Relaxed structures: Fm-3m K2Te(110) on Fm-3m Rb2Se(110)

1 cell of K2Te(110) on 1 of Rb2Se(110), with [1-10] along [1-10]; the film is strained by −1.7% and −1.7% in the plane and +1.4% along its normal. The learned potential PET-MAD placed the film on the substrate, for up to three pairs of terminations. DFT then relaxed up to 6 Å on each side of the interface, with the rest of the substrate held and the rest of the film rigid, and the same atoms of each slab alone.

The interface (14 K, 14 Rb, 7 Se and 7 Te atoms), relaxed in r2SCAN+rVV10:
42
Lattice="5.6517 0 0 0 7.9927 0 0 0 50.4" pbc="T T F"
Rb 2.819 1.882 6.612
Rb 2.82 6.105 6.611
Se 5.64 7.99 6.819
Se 2.818 3.995 9.368
Rb 5.649 2.016 9.516
Rb 5.647 5.972 9.522
Se 0 0 12.297
Rb 2.826 1.998 12.297
Rb 2.826 5.994 12.297
Rb 0 1.998 15.123
Se 2.826 3.996 15.123
Rb 0 5.994 15.123
Se 0 0 17.949
Rb 2.826 1.998 17.949
Rb 2.826 5.994 17.949
Rb 5.65 1.977 20.787
Se 2.829 3.976 20.756
Rb 0.004 5.972 20.766
Rb 2.815 1.9 23.525
Rb 2.813 5.992 23.544
Se 5.626 7.945 23.633
K 5.649 1.869 26.384
K 5.647 5.976 26.375
Te 2.821 3.929 26.482
K 2.818 1.933 29.322
K 2.818 5.9 29.328
Te 5.638 7.911 29.301
K 5.647 1.876 32.2
Te 2.82 3.896 32.2
K 5.645 5.916 32.2
K 2.819 1.919 35.115
K 2.821 5.873 35.116
Te 5.646 7.892 35.115
K 5.647 1.876 38.031
Te 2.82 3.896 38.031
K 5.645 5.916 38.03
K 2.816 1.923 40.9
K 2.817 5.872 40.901
Te 5.639 7.894 40.996
Te 2.814 3.896 43.713
K 5.643 2.019 43.788
K 5.641 5.778 43.789

The strained slab of Fm-3m K2Te(110) alone (14 K and 7 Te atoms), relaxed in r2SCAN+rVV10:
21
Lattice="5.6517 0 0 0 7.9927 0 0 0 30.72" pbc="T T F"
K 5.641 2.01 6.686
K 5.637 5.76 6.704
Te 2.813 3.887 6.759
Te 5.639 7.891 9.491
K 2.816 1.912 9.579
K 2.814 5.873 9.573
K 5.647 1.876 12.445
Te 2.82 3.896 12.444
K 5.645 5.916 12.444
K 2.819 1.919 15.36
K 2.821 5.873 15.361
Te 5.646 7.892 15.36
K 5.647 1.876 18.276
Te 2.82 3.896 18.276
K 5.645 5.916 18.275
K 2.816 1.923 21.145
K 2.817 5.872 21.146
Te 5.639 7.894 21.241
K 5.643 2.019 24.033
Te 2.814 3.896 23.958
K 5.641 5.778 24.034
